Relaxed structures: amorphous Ge23As18Sb18Se41

A learned potential made each cell by melting and quenching, and DFT then relaxed it at 0 K.

A cell of the glass, with its volume free (18 As, 23 Ge, 18 Sb and 41 Se atoms), relaxed in r2SCAN+rVV10:
100
Lattice="14.1298 0 0 0 14.1298 0 0 0 14.1298" pbc="T T T"
Sb 6.751 5.318 0.031
Sb 3.787 5.466 0.042
Se 10.93 6.703 0.042
Se 3.478 8.042 0.353
Ge 13.33 6.523 0.466
Se 8.608 11.642 0.778
Se 4.747 11.423 1.247
Se 7.421 8.342 1.472
As 12.509 2.296 1.611
Se 3.811 1.046 1.855
Se 0.585 1.443 1.981
Se 6.604 3.545 2.001
Sb 0.149 9.577 2.002
Ge 8.884 2.839 2.153
Ge 0.781 12.444 2.233
As 2.329 8.104 2.501
Se 12.217 12.605 2.627
Ge 8.308 10.258 2.671
Sb 1.696 5.417 2.783
Sb 5.542 13.388 2.833
Se 9.1 0.602 2.946
Sb 5.696 7.237 3.108
Ge 11.516 0.693 3.237
As 13.363 6.358 3.214
Ge 12.564 4.007 3.383
Sb 9.706 7.022 3.527
Se 10.342 9.601 3.582
Se 10.147 3.984 3.906
Sb 4.576 9.837 3.956
Se 6.947 11.047 4.433
Se 3.622 12.847 4.57
Ge 12.733 11.601 4.924
Se 7.446 6.721 4.961
Se 5.979 2.207 5.205
Se 13.738 3.16 5.268
Se 2.493 5.555 5.261
Se 0.961 9.112 5.502
Ge 12.515 1.082 5.558
Se 11.186 7.07 5.696
Se 0.054 13.512 5.758
Sb 0.122 6.592 5.877
Se 10.616 12.466 5.874
Ge 7.984 1.33 6.421
Se 4.841 9.214 6.522
Sb 9.73 5.008 6.845
Sb 4.193 14.044 6.824
Sb 5.778 4.165 6.914
Ge 2.601 9.003 7.198
Sb 8.563 9.247 7.236
Se 6.674 13.489 7.343
Ge 10.525 11.02 7.747
As 11.693 1.455 7.894
Se 7.825 3.248 8.29
Ge 11.698 3.922 8.342
Se 12.559 9.791 8.269
Ge 13.937 5.057 8.42
Se 2.726 7.012 8.505
As 9.633 7.097 8.528
Sb 0.136 0.999 8.635
Sb 4.38 11.831 8.776
Se 4.211 3.247 8.874
Se 1.933 10.626 8.887
As 6.253 6.566 9.135
As 7.338 10.431 9.264
Se 10.179 12.596 9.488
Ge 11.625 8.086 9.619
Se 0.522 3.261 10.102
As 8.408 5.986 10.313
Se 13.377 6.686 10.316
Sb 9.981 1.559 10.434
As 3.695 13.934 10.366
As 6.099 0.444 10.488
Ge 5.121 4.821 10.464
Ge 6.558 8.558 10.529
Se 13.828 13.554 10.607
As 10.782 4.07 10.67
Sb 2.348 8.358 10.697
Ge 8.875 11.318 11.05
As 10.251 9.199 11.452
Se 3.12 5.524 11.614
Se 4.593 9.345 11.631
Ge 12.864 3.333 11.794
As 6.902 3.842 11.918
Ge 12.467 0.813 12.074
As 8.346 7.755 12.107
As 6.472 12.758 12.28
As 5.785 1.774 12.573
As 3.939 12.741 12.572
Se 2.084 2.021 12.704
Ge 9.335 1.084 12.994
Se 0.011 4.578 13.462
Se 13.926 8.935 13.514
Se 11.05 13.642 13.564
Ge 3.774 0.776 13.68
Ge 0.339 0.66 13.764
Ge 6.605 10.528 13.921
Se 0.88 12.447 13.925
As 7.196 0.312 13.988
Sb 11.327 9.271 13.989
Se 9.759 3.239 14.114

A cell of the glass, with its volume free (18 As, 23 Ge, 18 Sb and 41 Se atoms), relaxed in r2SCAN+rVV10:
100
Lattice="14.2078 0 0 0 14.2078 0 0 0 14.2078" pbc="T T T"
Ge 4.157 1.515 0.046
As 9.227 5.142 0.017
Se 8.105 1.477 0.183
Se 2.071 6.901 0.304
Ge 5.542 4.444 0.782
Se 5.723 6.806 0.822
Se 4.575 10.553 0.931
Ge 11.23 6.974 0.967
Se 12.82 5.062 1.062
Sb 5.93 12.745 1.095
Ge 7.773 3.566 1.301
Sb 9.745 10.591 1.435
Ge 0.252 6.62 1.829
Se 11.6 12.38 1.873
Se 13.228 8.607 2.297
Se 1.845 13.095 2.29
As 4.879 1.702 2.443
Sb 13.989 0.442 2.458
As 3.85 3.929 2.452
Se 0.991 2.713 2.831
As 10.669 2.428 3.293
Ge 4.224 10.518 3.333
As 10.262 6.954 3.415
Ge 3.287 0.183 3.708
Ge 8.49 3.533 3.651
As 3.914 7.381 3.763
As 5.989 8.901 3.896
As 8.761 11.042 3.869
Se 1.091 6.091 3.961
Ge 10.655 12.619 4.074
Se 5.045 12.674 4.097
Se 8.271 5.874 4.154
Sb 5.182 5.107 4.503
Ge 10.7 9.35 4.485
Ge 14.033 8.195 4.681
Sb 1.906 10.208 4.662
As 7.775 0.295 4.76
As 10.196 0.684 5.003
Ge 11.936 3.704 5.01
As 11.957 6.185 4.993
Se 13.626 0.327 5.07
As 6.897 2.531 5.27
Sb 0.218 2.833 5.302
Se 12.192 11.577 5.663
As 2.997 8.155 5.933
Se 3.294 4.11 5.967
Ge 5.312 8.931 6.196
Sb 2.544 13.635 6.251
Se 9.488 8.871 6.618
Sb 10.552 6.497 7.242
Sb 7.632 13.417 7.189
Se 11.293 3.098 7.253
Se 6.197 7.019 7.296
Ge 10.467 11.205 7.423
Ge 4.194 2.628 7.608
Sb 7.86 3.67 7.605
Se 0.426 5.39 7.565
Se 5.585 10.792 7.649
Sb 4.914 0.032 7.771
Ge 11.315 0.474 7.863
Sb 1.748 1.602 8.16
Sb 13.095 7.337 8.46
Se 1.758 11.141 8.464
Se 13.476 13.64 8.807
Ge 8.226 1.301 8.874
Sb 4.174 7.012 8.945
Se 5.617 3.958 9.015
Ge 3.802 9.873 8.978
Se 11.996 10.265 9.155
Sb 13.732 3.642 9.266
Se 10.335 1.286 9.96
Se 8.331 11.463 10.018
As 2.984 0.582 10.322
Ge 2.314 12.402 10.432
Se 8.712 5.616 10.532
Se 12.254 5.815 10.459
Se 6.815 0.758 10.753
Ge 10.498 10.89 10.841
Se 1.662 3.993 10.868
Se 1.555 7.757 10.865
Se 5.618 7.887 10.987
Se 4.128 10.99 11.119
Ge 13.155 13.512 11.129
As 6.658 5.903 11.745
Ge 1.364 1.791 11.84
Se 13.184 1.516 12.034
As 9.317 3.843 12.04
Sb 7.524 10.186 12.14
Se 9.849 9.047 12.206
Se 0.686 12.21 12.157
Se 11.248 12.657 12.258
Ge 7.225 2.466 12.367
Sb 0 6.176 12.351
As 4.967 3.384 12.845
Se 13.104 8.536 13.067
Sb 1.421 9.127 13.074
Se 4.674 13.66 13.19
As 7.696 7.029 13.71
Se 8.26 12.09 13.969
Se 1.808 1.987 14.155

A cell of the glass, with its volume free (18 As, 23 Ge, 18 Sb and 41 Se atoms), relaxed in r2SCAN+rVV10:
100
Lattice="14.1263 0 0 0 14.1263 0 0 0 14.1263" pbc="T T T"
Se 14.051 9.321 0.133
Se 9.307 4.674 0.22
As 5.023 10.297 0.497
Se 10.017 1.051 1.018
Se 13.584 13.447 1.238
As 4.595 3.681 1.365
As 3.058 14.08 1.355
Se 2.872 10.512 1.507
Ge 11.236 13.164 1.532
Ge 10.606 7.518 1.735
Sb 5.385 1.116 1.81
Ge 2.148 3.552 1.789
Se 12.129 5.77 1.942
Se 4.745 6.991 2.05
Sb 6.962 11.604 2.127
Sb 2.129 7.35 2.241
Se 8.325 7.309 2.435
Se 11.67 9.44 2.634
Ge 2 1.447 3.004
Ge 3.266 12.355 3.089
Ge 9.496 1.528 3.277
Se 7.884 3.268 3.384
Ge 0.125 14.081 3.434
Se 1.56 5.134 3.514
Ge 7.767 9.366 3.589
As 10.937 12.584 3.93
As 0.397 10.227 4.074
As 2.594 9.03 4.286
Se 5.216 12.017 4.313
Se 8.803 13.567 4.279
Se 11.292 2.447 4.511
As 1.396 12.399 4.697
Ge 12.304 0.335 4.802
Se 3.594 1.513 4.795
Se 5.925 8.473 4.98
Ge 11.309 8.968 4.982
Se 10.822 6.697 5.515
Se 9.167 10.014 5.46
Se 5.655 4.891 5.623
Ge 7.35 3.193 5.688
Ge 7.709 6.656 5.861
Sb 2.811 3.608 6.224
As 13.292 9.922 6.219
Se 0.297 2.773 6.269
Sb 2.605 7.365 6.319
Se 6.686 1.105 6.552
Sb 12.942 5.678 6.6
Se 12.612 13.895 7.054
Se 8.947 4.098 7.218
Ge 0.185 7.878 7.231
Sb 2.969 11.508 7.338
Ge 6.038 9.162 7.372
As 6.87 11.492 7.487
Sb 0.982 0.688 7.649
Se 10.573 11.47 8.049
As 3.658 9.074 8.097
Ge 5.417 5.742 8.167
As 7.341 7.347 8.288
Se 3.453 2.477 8.5
Ge 7.115 3.992 8.847
As 6.601 1.545 8.963
Sb 10.776 8.984 8.989
Sb 5.006 12.473 9.124
Sb 11.91 2.564 9.184
Sb 11.869 5.542 9.296
Ge 8.523 11.397 9.302
Se 1.591 12.015 9.523
As 8.969 0.95 9.563
Sb 1.766 4.348 9.83
Sb 1.099 8.234 9.838
Se 14.118 1.439 9.959
Sb 13.021 12.23 10.093
Sb 3.622 6.53 10.372
Se 8.848 9.459 10.658
As 12.738 9.624 10.688
Se 8.516 4.583 10.752
Se 5.175 10.502 10.833
Se 13.835 6.175 10.918
As 8.312 13.169 11.045
As 9.079 2.329 11.671
Se 11.441 2.557 11.745
Se 3.023 1.083 11.934
Se 10.574 13.093 11.871
As 5.256 2.025 11.984
Ge 2.28 3.356 12.317
Sb 1.447 10.386 12.286
Se 0.066 12.679 12.349
Sb 4.021 11.868 12.719
Se 6.882 7.403 12.76
Se 2.833 7.47 12.862
As 4.51 4.148 13.091
Ge 7.274 4.928 13.066
Ge 12.047 9.728 13.09
Se 10.517 7.841 13.43
Se 6.481 0.805 13.61
Ge 11.619 5.412 13.623
Ge 10.511 11.605 13.818
Se 0.642 3.638 14.047
Ge 4.925 7.793 13.961
Se 8.387 10.684 13.992

A cell of the glass, with its volume free (18 As, 23 Ge, 18 Sb and 41 Se atoms), relaxed in r2SCAN+rVV10:
100
Lattice="14.2068 0 0 0 14.2068 0 0 0 14.2068" pbc="T T T"
Ge 7.769 6.98 0.109
Se 1.5 12.589 0.085
Se 9.551 8.631 0.311
Sb 12.094 2.325 0.638
Se 11.026 4.774 0.567
Se 11.88 11.913 0.557
Ge 8.638 4.669 0.669
As 5.095 3.795 1.308
Se 13.095 7.472 1.435
Se 5.944 7.765 1.415
Sb 2.574 0.789 1.499
Se 9.911 1.085 1.468
Ge 2.177 10.864 1.603
As 6.625 1.902 1.824
Se 2.894 3.387 2.088
Se 8.359 11.984 2.083
Ge 10.546 13.062 2.108
Se 2.643 7.403 2.394
Sb 4.666 11.518 2.412
Ge 8.964 9.696 2.463
Se 0.006 0.412 2.688
As 8.052 3.71 2.871
Ge 0.497 8.202 3.033
Se 0.463 10.599 3.226
Se 13.877 4.124 3.305
As 5.935 4.914 3.356
Ge 6.964 8.591 3.442
Se 10.973 9.365 3.718
Ge 5.653 1.278 4.003
Sb 3.593 13.729 3.984
Ge 0.19 2.04 4.34
Se 11.378 13.004 4.313
As 5.284 9.969 4.53
Sb 2.691 6.147 4.747
Se 10.958 5.569 4.946
As 7.822 6.838 4.924
Sb 10.628 1.196 4.98
Se 7.571 0.259 5.096
As 5.211 3.428 5.179
Ge 10.094 7.769 5.299
As 0.424 7.525 5.371
Se 2.215 2.169 5.55
Sb 13.413 5.173 5.635
Se 8.572 11.164 5.825
Ge 6.29 12.144 5.923
Se 12.932 1.637 6.189
Sb 3.985 8.269 6.238
Sb 7.593 3.59 6.37
Sb 0.592 12.892 6.688
Ge 6.348 7.165 6.938
Se 12.614 11.692 7.325
Se 9.952 0.517 7.423
Ge 7.454 1.076 7.519
Se 10.721 8.459 7.498
Se 2.755 5.686 7.843
Ge 8.814 9.91 7.764
Se 2.03 10.994 7.809
Ge 1.66 2.661 7.945
Sb 14.02 9.659 8.192
As 6.735 5.149 8.341
Se 5.614 12.225 8.299
Se 4.064 2.075 8.452
Ge 9.877 5.32 8.643
Se 0.633 0.401 8.737
Se 7.09 8.632 8.72
Ge 4.468 4.364 8.982
Ge 11.449 1.933 9.15
Se 12.351 4.503 9.156
Se 9.389 11.515 9.477
Se 9.196 2.969 9.708
Sb 1.471 7.012 9.715
Ge 7.103 12.184 10.153
As 3.664 8.275 10.486
Se 10.022 6.701 10.711
Ge 0.228 10.163 10.829
Ge 1.458 13.699 10.843
Se 7.491 0.178 10.958
As 3.744 12.867 10.959
As 1.451 4.673 11.125
As 3.888 4.414 11.382
Se 13.712 12.403 11.372
As 11.711 5.243 11.466
As 2.546 10.119 11.676
Sb 4.337 1.221 11.774
Ge 10.127 3.382 11.885
Sb 9.215 9.942 11.939
Se 13.131 8.437 11.955
Se 6.966 6.967 12.059
Se 1.662 1.422 12.197
Se 11.685 1.595 12.324
As 6.735 10.961 12.293
Sb 4.437 6.695 12.617
Sb 10.528 12.434 12.591
Se 8.024 3.301 13.008
Se 0.845 5.23 13.401
As 3.815 12.344 13.397
Sb 7.731 13.281 13.391
Ge 0.308 7.575 13.725
Sb 2.59 8.911 14.024
As 4.944 0.179 14.171

A cell of the glass, with its volume free (18 As, 23 Ge, 18 Sb and 41 Se atoms), relaxed in r2SCAN+rVV10:
100
Lattice="14.2499 0 0 0 14.2499 0 0 0 14.2499" pbc="T T T"
Se 10.447 13.447 0.09
Sb 13.047 12.769 0.202
Ge 0.485 7.352 0.28
Sb 10.938 8.074 0.297
Se 13.448 5.328 0.353
As 4.649 12.838 0.356
As 4.237 5.908 0.543
Sb 4.331 10.171 0.881
As 2.819 3.929 1.09
Se 13.222 8.908 1.219
As 2.648 7.584 1.481
As 4.999 2.827 1.569
Se 10.218 10.227 1.592
Se 1.697 11.044 1.561
Se 1.747 0.659 1.776
Sb 10.484 5.922 2.315
Ge 7.225 8.189 2.394
Ge 8.189 12.574 2.456
Se 7.874 5.826 2.565
Ge 3.801 1.104 2.875
Sb 11.379 1.499 2.852
Se 7.585 0.712 2.979
Se 13.418 3.105 3.105
Se 6.012 11.69 3.415
Ge 9.322 9.133 3.529
Sb 2.016 6.097 3.656
Ge 1.869 11.026 3.871
Se 12.608 13.674 3.907
Ge 5.616 13.963 3.897
Ge 0.671 0.836 4.059
Se 10.96 7.475 4.326
Ge 5.598 7.915 4.322
As 4.525 5.657 4.43
Se 3.095 2.523 4.739
As 3.784 9.601 4.897
Se 10.201 2.436 5.013
Se 0.177 9.758 5.034
Se 2.151 13.061 4.963
Se 9.3 10.902 5.2
Ge 1.893 8.137 5.419
Sb 12.407 3.758 5.489
Sb 8.661 5.172 5.643
As 7.293 7.544 6.198
Se 5.783 14.056 6.289
Sb 12.82 13.765 6.829
Ge 8.982 9.265 6.868
Sb 4.149 1.688 6.982
Se 13.577 2.055 7.047
Se 7.006 3.679 7.032
Sb 3.87 5.366 7.011
Sb 4.884 10.871 7.019
As 11.374 8.635 7.215
Se 0.2 5.607 7.414
Se 10.296 13.904 7.419
As 2.025 7.21 7.692
Se 10.328 4.75 7.788
Sb 1.962 14.217 7.791
Ge 5.692 7.022 7.985
Se 4.386 8.909 8.701
Ge 11.142 6.737 8.772
Se 7.97 10.128 8.82
As 3.363 12.211 8.826
Se 11.774 10.261 8.942
Ge 7.879 4.212 9.316
Se 1.339 10.95 9.252
Ge 13.362 6.046 9.503
Ge 10.709 13.338 9.743
Se 13.152 14.102 9.656
Se 6.6 6.225 9.98
Se 2.366 1.313 10.103
Ge 9.837 9.657 10.224
Se 7.494 13.169 10.151
Se 6.22 2.36 10.316
Se 9.954 7.341 10.743
Se 13.919 7.988 10.744
Se 13.452 4.035 10.776
Ge 0.375 12.553 10.795
As 10.151 1.513 10.919
Ge 7.825 0.873 11.43
Sb 6.005 9.349 11.615
Sb 9.853 4.152 11.753
Ge 7.413 11.598 12.026
Sb 4.161 12.703 11.959
As 1.901 14.116 11.954
Sb 3.872 5.358 12.126
As 1.387 7.189 12.189
Se 9.713 10.822 12.247
Ge 5.785 3.529 12.409
Sb 3.288 10.001 12.404
Se 13.509 11.173 12.38
Ge 0.456 4.899 12.618
As 2.311 3.309 12.968
Se 7.688 4.823 13.03
Ge 11.116 1.159 13.171
Se 13.472 0.882 13.401
As 5.144 1.529 13.734
As 7.521 0.895 13.882
Se 6.691 8.848 14.092
Se 10.67 3.241 14.153
As 7.066 12.739 14.243

A cell of the glass, with its volume free (18 As, 23 Ge, 18 Sb and 41 Se atoms), relaxed in r2SCAN+rVV10:
100
Lattice="14.2361 0 0 0 14.2361 0 0 0 14.2361" pbc="T T T"
Sb 2.292 1.582 0.142
Ge 11.304 13.772 0.392
Ge 5.055 0.929 0.457
Se 7.221 7.059 0.533
Se 12.497 8.625 0.76
Se 4.717 12.634 0.808
As 11.03 1.898 0.934
Se 0.586 5.409 0.864
Ge 3.1 5.125 1.26
As 2.313 9.069 1.324
As 7.36 10.377 1.317
Ge 8.739 12.411 1.328
Sb 0.746 11.265 1.398
Ge 0.315 7.657 1.483
As 7.6 0.379 1.743
Sb 13.571 2.347 1.959
Ge 8.395 3.789 2.072
Se 11.013 12.195 2.215
Se 2.744 2.916 2.335
Sb 2.748 13.152 2.451
As 9.439 1.679 2.847
Se 6.301 4.324 3.071
Se 9.696 5.542 3.108
Sb 8.855 9.371 3.312
Ge 5.944 12.025 3.252
Se 3.458 6.391 3.453
Se 13.518 0.383 3.712
Se 6.317 0.194 3.754
Se 12.977 4.052 3.846
Se 14.127 7.471 3.9
Sb 2.293 8.862 4.035
Se 0.464 11.226 4.024
Ge 7.635 5.917 4.25
Se 6.762 8.12 4.174
Se 3.766 11.75 4.442
Sb 12.77 9.642 4.738
Se 8.162 11.225 5.045
Sb 9.707 13.405 5.112
Ge 13.119 2.167 5.227
Ge 2.533 5.25 5.525
Ge 2.746 1.133 5.679
Se 4.223 3.188 5.781
Sb 6.917 2.772 6.112
Se 11.49 6.605 6.284
Se 11.085 2.093 6.453
Se 7.583 5.327 6.56
Se 3.796 7.051 6.577
Se 11.627 12.523 6.63
Se 7.645 14.087 6.718
Se 0.674 2.353 6.829
Se 14.198 9.552 6.813
Sb 9.262 9.287 7.583
Se 4.099 0.322 7.789
Se 0.748 12.752 7.794
Ge 11.816 0.338 7.931
Ge 12.63 8.06 8.028
As 0.184 6.278 8.17
As 6.656 8.703 8.21
Sb 10.353 5.472 8.312
Ge 0.004 0.723 8.688
As 7.007 2.746 8.844
As 2.802 4.064 8.831
Sb 6.525 11.324 8.911
As 7.613 0.334 9.077
Ge 4.585 2.338 9.148
Sb 3.979 6.448 9.073
Ge 2.662 13.029 9.102
Se 9.191 11.364 9.171
Se 3.523 10.852 9.456
As 1.625 7.605 9.703
As 10.026 7.778 9.669
As 12.836 5.381 9.755
Sb 10.137 0.257 10.054
As 13.81 3.197 10.262
Ge 7.61 7.738 10.26
Se 10.153 2.78 10.791
Ge 1.74 4.138 11.086
Se 6.57 5.662 11.122
Se 2.266 14.111 11.201
Ge 4.135 1.436 11.363
Sb 13.042 11.999 11.394
As 6.725 11.641 11.539
As 1.543 6.472 11.885
Ge 13.337 6.483 11.934
Se 11.187 10.249 11.87
Ge 7.019 9.287 12.073
Se 0.6 10.239 12.136
Sb 4.128 11.185 12.098
Se 10.061 6.129 12.22
Sb 12.23 2.565 12.328
Se 6.021 0.576 12.407
Se 4.751 8.718 12.642
Ge 12.936 8.836 12.622
As 3.399 3.326 12.693
Ge 7.924 5.56 13.079
Se 9.394 13.124 13.348
Se 13.383 13.506 13.542
Sb 11.91 5.123 13.741
As 8.591 8.881 13.946
Se 7.945 3.387 13.985
